Relaxed structures from a DFT study of the asymmetric 35.4° grain boundary (1 -4 1)/(-11 -4 5) (Σ27) in CsCl-type IrAl

They can include metastable forms and reference structures, such as a clean host or a free molecule. Learned potentials proposed many of the starting structures, and made any amorphous part.

A form of the boundary (139 Al and 139 Ir atoms), relaxed in r2SCAN:
278
Lattice="9.9287 0 -0.0036 -4.513 11.4883 -0.0005 -3.3488 -2.5312 33.7649" pbc="T T T"
Ir 0 0 0
Al 4.964 0 0
Ir 1.799 3.842 -0.003
Al 6.751 3.837 -0.004
Al -1.348 7.645 0.003
Ir 3.605 7.64 0.001
Ir -0.912 2.783 0.687
Al 4.059 2.78 0.72
Ir 0.91 6.585 0.72
Al 5.876 6.585 0.71
Al -2.238 10.413 0.706
Ir 2.721 10.411 0.69
Al 1.356 1.718 1.436
Ir 6.322 1.713 1.383
Ir -1.798 5.528 1.418
Al 3.164 5.529 1.436
Ir 0.02 9.337 1.411
Al 4.99 9.336 1.407
Ir 3.639 0.632 2.11
Al 8.605 0.64 2.107
Ir 5.432 4.474 2.115
Ir -2.684 8.267 2.135
Al 2.276 8.263 2.141
Al 0.452 4.474 2.169
Ir 2.726 3.425 2.811
Ir 4.532 7.203 2.832
Ir -3.566 11.039 2.785
Al 1.406 11.034 2.811
Al 7.692 3.423 2.888
Al -0.424 7.19 2.89
Ir 0.016 2.357 3.489
Al -1.305 9.943 3.539
Ir 3.667 9.96 3.485
Al 5.013 2.377 3.552
Ir 1.827 6.139 3.585
Al 6.806 6.137 3.602
Ir 7.252 1.268 4.136
Al 2.31 1.313 4.213
Ir 0.945 8.904 4.218
Ir -0.861 5.077 4.315
Al 4.124 5.113 4.338
Al -4.014 8.864 4.283
Al -0.363 0.209 4.853
Ir 4.593 0.182 4.873
Ir 6.438 4.053 5.035
Ir -1.757 7.815 4.974
Al 3.19 7.777 5.02
Al 1.384 4.073 5.135
Ir 3.729 2.992 5.606
Ir -2.632 10.629 5.593
Al 2.367 10.588 5.596
Ir 5.488 6.761 5.729
Al 0.517 6.57 5.896
Ir 1 1.915 6.247
Al -1.223 3.209 6.156
Al 5.973 1.886 6.289
Ir 4.585 9.564 6.281
Al -0.461 9.582 6.412
Ir 2.883 5.596 6.569
Al -2.347 5.664 6.709
Ir 8.277 0.852 6.808
Al 3.35 0.922 6.864
Ir 1.769 8.456 6.966
Al -3.094 8.592 7.095
Al 5.028 4.15 7.591
Ir 5.704 -0.307 7.682
Al 0.624 -0.176 7.678
Ir -0.93 7.435 7.74
Al 3.986 7.481 7.697
Ir 0.434 4.499 7.837
Al 1.835 2.3 8.552
Ir 6.664 2.302 8.602
Al 8.105 -0.14 8.932
Ir 3.146 -0.017 9.012
Al 0.093 9.323 9.046
Al 2.781 4.917 9.131
Ir 5.149 9.186 9.066
Al -3.425 7.025 9.228
Al -0.849 2.628 9.269
Ir -2.191 4.89 9.269
Ir 1.445 7.05 9.257
Ir 4.082 2.816 9.702
Al 5.441 0.572 9.986
Ir 0.511 0.499 10.053
Al -2.608 9.687 10.164
Ir 2.302 9.759 10.232
Al 0.056 5.255 10.36
Al 3.682 7.542 10.385
Ir -1.204 7.503 10.468
Ir 5.044 5.39 10.585
Al 6.412 3.223 10.846
Ir 1.395 3.168 10.883
Al 2.799 1.015 11.166
Ir 7.762 0.974 11.18
Al -5.317 10.234 11.352
Ir -0.363 10.202 11.445
Ir -3.953 8.019 11.616
Al 1.016 7.99 11.573
Al -2.6 5.785 11.71
Ir 2.348 5.8 11.789
Ir -1.258 3.631 12.033
Al 3.7 3.641 11.993
Ir 5.065 1.434 12.349
Al 0.094 1.456 12.308
Al 6.425 -0.76 12.515
Ir 1.46 -0.784 12.593
Al -1.697 8.495 12.763
Ir 3.271 8.51 12.771
Al 4.613 6.286 12.926
Ir -0.349 6.296 13
Al 0.997 4.124 13.195
Ir 5.973 4.107 13.246
Ir 2.363 1.923 13.513
Al 7.333 1.931 13.473
Ir -1.245 -0.289 13.742
Al 3.723 -0.282 13.723
Al -4.397 8.996 13.936
Ir 0.577 8.993 13.964
Al 1.914 6.781 14.127
Ir -3.055 6.786 14.166
Al -1.692 4.592 14.366
Ir 3.271 4.597 14.402
Ir -0.337 2.403 14.669
Al 4.63 2.408 14.658
Al 1.019 0.201 14.892
Ir 5.989 0.201 14.912
Ir -2.131 9.477 15.137
Al 2.826 9.486 15.112
Al -0.785 7.272 15.322
Ir 4.173 7.283 15.334
Ir 0.57 5.08 15.584
Al 5.531 5.086 15.571
Ir -3.034 2.889 15.845
Al 1.925 2.896 15.834
Al -1.682 0.693 16.073
Ir 3.28 0.693 16.077
Ir -4.842 9.974 16.295
Al 0.126 9.975 16.292
Al -3.491 7.766 16.51
Ir 1.478 7.769 16.517
Al 2.83 5.573 16.749
Ir -2.133 5.568 16.755
Al -0.775 3.378 17.014
Ir 4.187 3.382 17.009
Ir 0.577 1.182 17.246
Al 5.545 1.185 17.253
Al 1.929 -1.024 17.471
Ir 6.897 -1.023 17.468
Ir -1.225 8.257 17.686
Al 3.737 8.258 17.69
Al 0.129 6.055 17.929
Ir 5.088 6.062 17.919
Al -3.477 3.864 18.192
Ir 1.485 3.871 18.179
Ir -2.119 1.668 18.43
Al 2.84 1.679 18.441
Ir 4.185 -0.527 18.626
Al -0.772 -0.535 18.651
Ir -3.934 8.749 18.851
Al 1.036 8.75 18.872
Al -2.576 6.542 19.105
Ir 2.391 6.548 19.095
Ir -1.216 4.353 19.361
Al 3.746 4.359 19.397
Al 0.141 2.17 19.636
Ir 5.11 2.165 19.597
Ir 1.477 -0.042 19.799
Al 6.451 -0.045 19.828
Al -1.668 9.233 20.041
Ir 3.3 9.239 20.021
Al -5.278 7.02 20.29
Ir -0.308 7.028 20.251
Ir -3.918 4.844 20.518
Al 1.058 4.827 20.568
Al -2.559 2.665 20.837
Ir 2.404 2.655 20.763
Ir -1.216 0.441 20.992
Al 3.752 0.456 21
Al -4.37 9.711 21.249
Ir 0.594 9.735 21.171
Ir -3.01 7.516 21.414
Al 1.961 7.495 21.455
Ir 3.313 5.32 21.73
Al -1.646 5.309 21.77
Ir -0.293 3.151 21.974
Ir 6.007 0.932 22.147
Al 4.655 3.166 22.053
Al 1.038 0.961 22.19
Ir 2.417 -1.252 22.319
Al 7.372 -1.283 22.411
Al -0.744 7.935 22.598
Ir -5.708 7.977 22.583
Al -4.357 5.728 22.918
Ir 0.66 5.783 22.88
Ir -2.989 3.561 23.178
Ir 3.259 1.448 23.295
Al -1.627 1.408 23.378
Al 1.998 3.696 23.403
Ir -0.248 -0.808 23.531
Al 4.662 -0.736 23.599
Ir 1.543 8.452 23.71
Al -3.387 8.379 23.778
Ir -2.028 6.135 24.061
Ir 0.609 1.901 24.507
Al 5.48 1.926 24.535
Ir 4.245 4.061 24.494
Al 2.903 6.322 24.494
Al -0.726 4.034 24.633
Al 1.962 -0.372 24.717
Ir 6.834 -0.235 24.693
Ir -1.091 8.967 24.751
Al -6.05 9.09 24.831
Ir -4.609 6.649 25.161
Al 0.219 6.651 25.212
Ir 1.621 4.452 25.926
Ir 2.985 1.516 26.023
Al -1.932 1.47 26.066
Al 1.431 9.127 26.085
Ir -3.65 9.258 26.081
Al -2.973 4.8 26.172
Al 5.149 0.359 26.668
Ir 0.286 0.495 26.797
Al -1.295 8.029 26.9
Ir -6.222 8.099 26.956
Al 4.401 3.286 27.054
Ir -0.828 3.355 27.194
Al 2.516 -0.631 27.351
Ir -2.53 -0.613 27.482
Ir 1.055 7.036 27.516
Al -3.919 7.064 27.474
Al 3.278 5.741 27.608
Al 1.537 2.381 27.867
Ir -3.433 2.19 28.034
Ir 4.687 -1.678 28.17
Al -0.312 -1.637 28.167
Ir -1.674 5.959 28.157
Al 0.671 4.877 28.629
Al -1.136 1.174 28.743
Ir -4.383 4.897 28.728
Ir 3.812 1.136 28.789
Al 2.418 8.742 28.91
Ir -2.538 8.768 28.89
Al -2.069 3.837 29.426
Ir 2.915 3.874 29.449
Ir 1.11 0.047 29.545
Al 6.069 0.087 29.48
Al -0.256 7.638 29.551
Ir -5.198 7.682 29.627
Al 3.359 -0.992 30.225
Al -4.752 2.814 30.161
Ir 0.228 2.812 30.179
Al -2.959 6.573 30.211
Ir -1.613 -1.009 30.278
Ir 2.039 6.594 30.274
Ir -2.478 1.748 30.931
Al 2.479 1.761 30.873
Al -5.637 5.528 30.875
Al 0.648 -2.084 30.953
Ir 5.621 -2.089 30.978
Ir -0.671 5.525 30.952
Al -0.221 0.687 31.622
Ir 4.739 0.684 31.628
Ir -3.377 4.477 31.648
Al 1.602 4.477 31.594
Al -6.551 8.311 31.656
Ir -1.584 8.319 31.653
Al -1.11 3.421 32.327
Ir 3.853 3.422 32.345
Al 0.698 7.233 32.327
Al -2.935 -0.386 32.357
Ir 2.035 -0.386 32.352
Ir -4.267 7.238 32.38
Ir 1.145 2.366 33.043
Al -2.004 6.171 33.043
Ir -0.666 -1.46 33.074
Al 4.292 -1.462 33.057
Al -3.821 2.365 33.053
Ir 2.966 6.168 33.076

A form of the boundary (139 Al and 139 Ir atoms), relaxed in r2SCAN:
278
Lattice="9.9287 0 0.006 -4.513 11.4883 -0.0079 -3.6874 -2.7114 33.704" pbc="T T T"
Ir 0 0 0
Al 4.964 0 0
Al -1.347 7.653 0.008
Ir 3.615 7.65 0.011
Ir -0.905 2.775 0.68
Al 4.061 2.774 0.712
Ir 0.911 6.587 0.72
Al 5.872 6.589 0.714
Al -2.238 10.418 0.714
Ir 2.715 10.414 0.698
Al 1.367 1.711 1.429
Ir 6.322 1.704 1.38
Ir -1.797 5.531 1.406
Al 3.164 5.527 1.435
Ir 0.017 9.345 1.423
Al 4.986 9.342 1.418
Ir 3.635 0.629 2.121
Al 8.613 0.629 2.098
Ir 5.428 4.473 2.101
Ir -2.688 8.28 2.136
Al 2.27 8.268 2.148
Al 0.458 4.468 2.153
Ir 2.723 3.418 2.8
Al 7.701 3.419 2.847
Ir 4.53 7.21 2.833
Ir -3.562 11.043 2.807
Al -0.429 7.201 2.879
Al 1.378 11.04 2.853
Ir 0.027 2.347 3.486
Al 5.01 2.356 3.534
Ir 3.662 9.962 3.493
Ir 1.823 6.136 3.575
Al 6.803 6.159 3.574
Al -1.31 9.955 3.577
Ir 7.281 1.268 4.118
Ir 0.931 8.897 4.23
Al 2.333 1.297 4.263
Ir -0.858 5.082 4.272
Al 4.112 5.112 4.321
Al -4.008 8.884 4.309
Al -0.367 0.201 4.88
Ir 4.574 0.202 4.942
Ir 6.438 4.071 4.949
Ir -1.772 7.803 4.967
Al 3.171 7.76 5.016
Al 1.384 4.039 5.107
Ir 3.73 2.99 5.572
Ir -2.64 10.632 5.648
Al 2.342 10.578 5.588
Ir 5.474 6.746 5.717
Al -1.186 3.117 5.935
Al 0.496 6.546 5.871
Al 6.092 1.956 6.183
Ir 1.003 1.892 6.27
Ir 4.541 9.539 6.291
Al -0.504 9.572 6.414
Ir 2.843 5.558 6.555
Al -2.365 5.548 6.706
Ir 8.242 0.835 6.843
Ir 1.73 8.411 6.973
Al -3.125 8.573 7.111
Al 3.915 1.448 7.386
Al 5.002 4.169 7.635
Ir 5.66 -0.387 7.674
Al 0.529 -0.232 7.664
Ir -0.991 7.363 7.699
Al 3.94 7.419 7.66
Ir 0.324 4.457 7.773
Al 1.66 2.228 8.584
Ir 6.449 2.185 8.578
Ir 2.957 -0.189 8.839
Al 7.993 -0.259 8.915
Al -0.024 9.231 9.016
Al -1.023 2.52 9.069
Al 2.652 4.832 9.095
Ir 5.024 9.091 9.067
Al -3.554 6.924 9.188
Ir 1.303 6.954 9.237
Ir -2.357 4.775 9.254
Ir 3.904 2.684 9.693
Ir 0.358 0.411 10.028
Al 5.281 0.449 9.973
Al -2.745 9.571 10.138
Ir 2.164 9.661 10.209
Al -0.085 5.133 10.312
Ir -1.345 7.39 10.436
Al 3.542 7.441 10.357
Ir 4.893 5.27 10.555
Al 6.272 3.116 10.825
Ir 1.248 3.067 10.891
Al 2.641 0.881 11.084
Ir 7.614 0.882 11.149
Al -5.465 10.135 11.337
Ir -0.525 10.128 11.38
Al 0.87 7.893 11.543
Ir -4.1 7.91 11.592
Al -2.747 5.685 11.687
Ir 2.201 5.705 11.764
Ir -1.407 3.54 12.017
Al 3.535 3.547 11.998
Ir 4.904 1.343 12.314
Al -0.062 1.363 12.285
Al 6.28 -0.848 12.483
Ir 1.311 -0.883 12.559
Al -1.848 8.396 12.727
Ir 3.122 8.414 12.745
Al 4.461 6.189 12.901
Ir -0.497 6.204 12.974
Al 0.844 4.031 13.181
Ir 5.817 4.012 13.219
Al 7.182 1.834 13.441
Ir 2.212 1.817 13.482
Ir -1.393 -0.386 13.717
Al 3.568 -0.375 13.689
Al -4.547 8.897 13.908
Ir 0.42 8.908 13.915
Ir -3.206 6.688 14.139
Al 1.761 6.688 14.098
Al -1.843 4.496 14.338
Ir 3.118 4.504 14.381
Ir -0.487 2.304 14.646
Al 4.475 2.312 14.631
Al 0.868 0.103 14.864
Ir 5.835 0.108 14.876
Ir -2.282 9.382 15.105
Al 2.673 9.393 15.081
Al -0.937 7.179 15.29
Ir 4.021 7.189 15.307
Al 5.38 4.992 15.546
Ir 0.418 4.986 15.559
Ir -3.187 2.793 15.813
Al 1.774 2.796 15.802
Al -1.835 0.597 16.045
Ir 3.127 0.596 16.049
Ir -4.993 9.877 16.27
Al -0.028 9.883 16.26
Al -3.643 7.671 16.482
Ir 1.321 7.679 16.48
Ir -2.285 5.474 16.725
Al 2.676 5.48 16.722
Al -0.928 3.282 16.983
Ir 4.033 3.288 16.98
Ir 0.427 1.082 17.225
Al 5.391 1.091 17.223
Al 1.776 -1.121 17.445
Ir 6.742 -1.115 17.435
Ir -1.379 8.166 17.655
Al 3.583 8.165 17.66
Al -0.025 5.965 17.903
Ir 4.935 5.969 17.892
Ir 1.331 3.775 18.146
Al -3.631 3.77 18.159
Ir -2.272 1.573 18.398
Al 2.686 1.583 18.415
Al -0.925 -0.631 18.624
Ir 4.031 -0.62 18.6
Ir -4.086 8.653 18.829
Al 0.881 8.658 18.841
Al -2.726 6.45 19.074
Ir 2.236 6.457 19.059
Ir -1.369 4.258 19.324
Al 3.591 4.266 19.367
Al -0.013 2.074 19.607
Ir 4.955 2.074 19.566
Ir 1.328 -0.147 19.79
Al 6.295 -0.135 19.797
Al -1.82 9.137 20.016
Ir 3.141 9.148 19.988
Ir -0.463 6.945 20.223
Al -5.433 6.927 20.264
Al 0.905 4.73 20.524
Ir -4.069 4.75 20.486
Ir 2.246 2.558 20.731
Al -2.712 2.573 20.804
Ir -1.373 0.348 20.96
Al 3.597 0.366 20.978
Ir 0.438 9.645 21.146
Al -4.532 9.61 21.222
Ir -3.156 7.418 21.391
Al 1.81 7.399 21.42
Al -1.787 5.214 21.707
Ir 3.155 5.222 21.688
Ir -0.452 3.057 21.94
Al 4.496 3.077 22.018
Ir 5.849 0.852 22.113
Al 0.879 0.869 22.161
Ir 2.274 -1.366 22.324
Al 7.214 -1.374 22.368
Ir -5.866 7.879 22.556
Al -0.892 7.881 22.621
Ir 0.5 5.695 22.814
Al -4.523 5.646 22.88
Ir -3.144 3.491 23.15
Al -1.793 1.321 23.348
Ir 3.094 1.372 23.269
Al 1.834 3.629 23.393
Ir -0.415 -0.899 23.496
Al 4.494 -0.809 23.567
Al -3.532 8.313 23.732
Ir 1.391 8.351 23.677
Ir -2.155 6.078 24.012
Ir 0.445 1.808 24.468
Al 5.303 1.838 24.517
Ir 4.105 3.987 24.451
Ir -3.275 -0.329 24.638
Al -0.904 3.93 24.61
Al 2.772 6.241 24.636
Al 1.773 -0.469 24.688
Al -6.245 9.021 24.79
Ir -1.208 8.951 24.866
Al 0.089 6.534 25.121
Ir -4.701 6.577 25.127
Ir 1.425 4.305 25.931
Al -2.191 1.343 26.045
Ir 2.74 1.399 26.006
Al 1.219 8.994 26.041
Ir -3.911 9.149 26.031
Al -3.254 4.593 26.07
Al -2.166 7.314 26.319
Al 4.873 0.188 26.594
Ir 0.019 0.351 26.732
Ir -6.493 7.926 26.862
Al 4.113 3.213 26.999
Ir -1.094 3.204 27.15
Al 2.253 -0.81 27.29
Ir -2.792 -0.777 27.414
Ir 0.745 6.87 27.434
Al -4.344 6.806 27.522
Al 1.252 2.215 27.834
Al 2.934 5.645 27.77
Ir -3.726 2.016 27.988
Ir 4.389 -1.871 28.057
Al -0.593 -1.816 28.117
Ir -1.981 5.772 28.133
Al 0.364 4.722 28.598
Al -1.422 1.002 28.689
Ir 3.521 0.958 28.738
Ir -4.689 4.691 28.756
Ir -2.825 8.56 28.763
Al 2.116 8.561 28.825
Al 5.756 -0.122 29.396
Al -2.363 3.65 29.384
Ir 2.606 3.68 29.433
Al -0.585 7.464 29.442
Ir 0.817 -0.136 29.475
Ir -5.532 7.493 29.587
Al 3.058 -1.193 30.128
Al -5.054 2.602 30.131
Ir -0.075 2.626 30.13
Ir -1.913 -1.2 30.212
Al -3.262 6.406 30.171
Ir 1.722 6.415 30.219
Al 2.178 1.561 30.825
Al 0.371 -2.278 30.852
Ir 5.31 -2.281 30.898
Ir -2.782 1.551 30.872
Al -5.952 5.343 30.857
Ir -0.975 5.344 30.905
Al -0.521 0.494 31.557
Ir 4.437 0.482 31.569
Ir -3.679 4.289 31.604
Al 1.29 4.294 31.552
Al -6.865 8.133 31.607
Ir -1.887 8.133 31.584
Al -3.238 -0.58 32.287
Ir 1.731 -0.583 32.282
Al -1.416 3.235 32.27
Ir 3.546 3.231 32.299
Ir -4.574 7.058 32.325
Al 0.381 7.05 32.276
Ir -0.966 -1.652 33.007
Al 3.986 -1.656 32.991
Al -4.124 2.173 32.991
Ir 0.837 2.175 32.985
Al -2.312 5.988 32.993
Ir 2.654 5.987 33.025
Ir -1.866 1.112 33.694
Al 3.096 1.108 33.697

A form of the boundary (139 Al and 139 Ir atoms), relaxed in r2SCAN:
278
Lattice="9.9287 0 0.0031 -4.513 11.4883 0.0038 -3.6766 -2.7418 33.7031" pbc="T T T"
Ir 0 0 0
Al 4.964 0 0
Al -1.347 7.653 0.008
Ir 3.615 7.65 0.011
Ir -0.905 2.775 0.68
Al 4.061 2.774 0.712
Ir 0.911 6.587 0.72
Al 5.873 6.589 0.714
Al -2.238 10.418 0.714
Ir 2.715 10.414 0.698
Al 1.368 1.711 1.429
Ir 6.322 1.704 1.38
Ir -1.797 5.531 1.406
Al 3.164 5.527 1.435
Ir 0.017 9.345 1.423
Al 4.986 9.342 1.418
Ir 3.635 0.629 2.121
Al 8.613 0.629 2.098
Ir 5.428 4.473 2.101
Ir -2.688 8.28 2.136
Al 2.27 8.268 2.148
Al 0.458 4.468 2.153
Ir 2.723 3.418 2.8
Al 7.701 3.419 2.848
Ir 4.53 7.21 2.834
Ir -3.561 11.043 2.807
Al -0.429 7.201 2.879
Al 1.378 11.04 2.853
Ir 0.027 2.347 3.486
Al 5.01 2.356 3.534
Ir 3.662 9.962 3.493
Ir 1.823 6.136 3.574
Al 6.803 6.159 3.574
Al -1.31 9.955 3.577
Ir 7.281 1.268 4.118
Ir 0.931 8.897 4.23
Al 2.334 1.297 4.263
Ir -0.858 5.081 4.272
Al 4.112 5.111 4.321
Al -4.007 8.884 4.309
Al -0.367 0.201 4.88
Ir 4.574 0.202 4.942
Ir 6.438 4.07 4.949
Ir -1.772 7.803 4.967
Al 3.171 7.76 5.016
Al 1.385 4.04 5.107
Ir 3.73 2.99 5.572
Ir -2.64 10.632 5.648
Al 2.342 10.578 5.589
Ir 5.474 6.745 5.717
Al -1.185 3.118 5.936
Al 0.497 6.547 5.87
Al 6.093 1.955 6.183
Ir 1.003 1.891 6.27
Ir 4.541 9.539 6.291
Al -0.504 9.572 6.415
Ir 2.843 5.558 6.556
Al -2.364 5.548 6.706
Ir 8.242 0.835 6.843
Ir 1.73 8.411 6.973
Al -3.124 8.573 7.112
Al 3.916 1.449 7.387
Al 5.005 4.17 7.634
Ir 5.66 -0.387 7.674
Al 0.53 -0.232 7.664
Ir -0.99 7.362 7.699
Al 3.94 7.42 7.66
Ir 0.324 4.456 7.774
Al 1.66 2.228 8.583
Ir 6.45 2.185 8.578
Ir 2.957 -0.188 8.84
Al 7.994 -0.259 8.915
Al -0.024 9.231 9.017
Al -1.022 2.52 9.07
Al 2.652 4.832 9.096
Ir 5.024 9.091 9.067
Al -3.555 6.923 9.189
Ir 1.303 6.954 9.238
Ir -2.356 4.775 9.254
Ir 3.904 2.684 9.693
Ir 0.358 0.411 10.028
Al 5.281 0.449 9.973
Al -2.745 9.571 10.139
Ir 2.164 9.661 10.21
Al -0.085 5.133 10.312
Ir -1.345 7.39 10.436
Al 3.542 7.441 10.357
Ir 4.893 5.27 10.556
Al 6.272 3.116 10.825
Ir 1.249 3.067 10.891
Al 2.642 0.882 11.084
Ir 7.615 0.882 11.149
Al -5.465 10.136 11.338
Ir -0.525 10.128 11.381
Al 0.87 7.893 11.544
Ir -4.1 7.91 11.592
Al -2.747 5.685 11.687
Ir 2.201 5.705 11.765
Ir -1.406 3.54 12.018
Al 3.536 3.548 11.999
Ir 4.905 1.343 12.315
Al -0.061 1.363 12.285
Al 6.281 -0.848 12.483
Ir 1.311 -0.883 12.559
Al -1.848 8.396 12.727
Ir 3.122 8.414 12.745
Al 4.461 6.189 12.901
Ir -0.497 6.204 12.974
Al 0.844 4.032 13.181
Ir 5.818 4.012 13.22
Al 7.182 1.834 13.441
Ir 2.212 1.817 13.482
Ir -1.392 -0.386 13.718
Al 3.569 -0.375 13.689
Al -4.546 8.897 13.908
Ir 0.421 8.908 13.916
Ir -3.206 6.688 14.139
Al 1.762 6.688 14.098
Al -1.842 4.496 14.338
Ir 3.118 4.504 14.382
Ir -0.487 2.305 14.646
Al 4.475 2.312 14.631
Al 0.869 0.103 14.864
Ir 5.835 0.108 14.877
Ir -2.282 9.382 15.105
Al 2.674 9.393 15.081
Al -0.937 7.179 15.29
Ir 4.021 7.189 15.307
Al 5.38 4.992 15.546
Ir 0.418 4.987 15.559
Ir -3.186 2.793 15.813
Al 1.774 2.797 15.803
Al -1.834 0.597 16.045
Ir 3.128 0.596 16.05
Ir -4.993 9.877 16.27
Al -0.027 9.882 16.26
Al -3.642 7.671 16.482
Ir 1.322 7.679 16.48
Ir -2.284 5.474 16.725
Al 2.677 5.48 16.722
Al -0.927 3.282 16.983
Ir 4.034 3.288 16.981
Ir 0.428 1.082 17.225
Al 5.392 1.091 17.223
Al 1.777 -1.121 17.446
Ir 6.742 -1.116 17.435
Ir -1.378 8.165 17.656
Al 3.584 8.165 17.66
Al -0.025 5.965 17.903
Ir 4.936 5.969 17.892
Ir 1.331 3.775 18.147
Al -3.631 3.77 18.16
Ir -2.271 1.573 18.398
Al 2.687 1.583 18.415
Al -0.924 -0.631 18.624
Ir 4.032 -0.621 18.6
Ir -4.086 8.653 18.829
Al 0.881 8.658 18.841
Al -2.726 6.45 19.074
Ir 2.236 6.457 19.059
Ir -1.368 4.258 19.324
Al 3.592 4.266 19.368
Al -0.012 2.074 19.607
Ir 4.955 2.074 19.567
Ir 1.329 -0.147 19.79
Al 6.296 -0.135 19.797
Al -1.819 9.137 20.016
Ir 3.142 9.147 19.988
Ir -0.463 6.945 20.223
Al -5.432 6.927 20.264
Al 0.905 4.73 20.525
Ir -4.068 4.75 20.486
Ir 2.246 2.558 20.731
Al -2.711 2.573 20.804
Ir -1.372 0.348 20.96
Al 3.597 0.366 20.978
Ir 0.439 9.644 21.147
Al -4.531 9.61 21.222
Ir -3.155 7.418 21.391
Al 1.811 7.399 21.42
Al -1.786 5.214 21.707
Ir 3.156 5.222 21.688
Ir -0.451 3.057 21.941
Al 4.496 3.077 22.019
Ir 5.849 0.851 22.113
Al 0.88 0.869 22.162
Ir 2.275 -1.367 22.325
Al 7.215 -1.374 22.368
Ir -5.865 7.879 22.556
Al -0.892 7.88 22.621
Ir 0.501 5.695 22.814
Al -4.523 5.646 22.88
Ir -3.143 3.491 23.15
Al -1.793 1.321 23.348
Ir 3.095 1.371 23.269
Al 1.835 3.629 23.393
Ir -0.414 -0.899 23.496
Al 4.494 -0.81 23.567
Al -3.532 8.312 23.732
Ir 1.391 8.351 23.677
Ir -2.155 6.078 24.013
Ir 0.446 1.808 24.468
Al 5.304 1.838 24.517
Ir 4.106 3.987 24.452
Ir -3.275 -0.329 24.638
Al -0.903 3.93 24.61
Al 2.772 6.241 24.636
Al 1.774 -0.469 24.689
Al -6.244 9.021 24.791
Ir -1.207 8.95 24.866
Al 0.09 6.534 25.122
Ir -4.7 6.577 25.128
Ir 1.425 4.306 25.931
Al -2.19 1.342 26.045
Ir 2.74 1.399 26.006
Al 1.22 8.993 26.041
Ir -3.91 9.149 26.031
Al -3.255 4.591 26.071
Al -2.167 7.312 26.318
Al 4.874 0.188 26.594
Ir 0.02 0.351 26.732
Ir -6.493 7.926 26.863
Al 4.114 3.213 26.999
Ir -1.094 3.204 27.15
Al 2.254 -0.811 27.291
Ir -2.792 -0.777 27.414
Ir 0.746 6.87 27.436
Al -4.343 6.806 27.523
Al 1.253 2.215 27.835
Al 2.935 5.644 27.769
Ir -3.725 2.016 27.988
Ir 4.39 -1.87 28.058
Al -0.593 -1.816 28.117
Ir -1.98 5.772 28.134
Al 0.365 4.722 28.598
Al -1.421 1.002 28.689
Ir 3.521 0.959 28.738
Ir -4.688 4.691 28.756
Ir -2.824 8.56 28.763
Al 2.116 8.561 28.825
Al 5.757 -0.122 29.397
Al -2.363 3.65 29.384
Ir 2.607 3.681 29.434
Al -0.584 7.464 29.442
Ir 0.818 -0.135 29.476
Ir -5.531 7.494 29.588
Al 3.059 -1.193 30.128
Al -5.053 2.602 30.132
Ir -0.074 2.626 30.131
Ir -1.912 -1.2 30.212
Al -3.261 6.406 30.171
Ir 1.722 6.415 30.219
Al 2.179 1.561 30.826
Al 0.372 -2.278 30.852
Ir 5.311 -2.281 30.898
Ir -2.781 1.551 30.872
Al -5.951 5.343 30.858
Ir -0.974 5.344 30.905
Al -0.52 0.494 31.558
Ir 4.438 0.482 31.57
Ir -3.679 4.289 31.604
Al 1.291 4.294 31.553
Al -6.864 8.132 31.608
Ir -1.886 8.133 31.584
Al -3.237 -0.58 32.288
Ir 1.732 -0.583 32.283
Al -1.415 3.235 32.271
Ir 3.547 3.231 32.3
Ir -4.573 7.058 32.326
Al 0.382 7.05 32.276
Ir -0.965 -1.652 33.007
Al 3.987 -1.656 32.991
Al -4.123 2.173 32.991
Ir 0.838 2.175 32.985
Al -2.311 5.988 32.993
Ir 2.655 5.987 33.025
Ir -1.865 1.111 33.694
Al 3.097 1.108 33.697
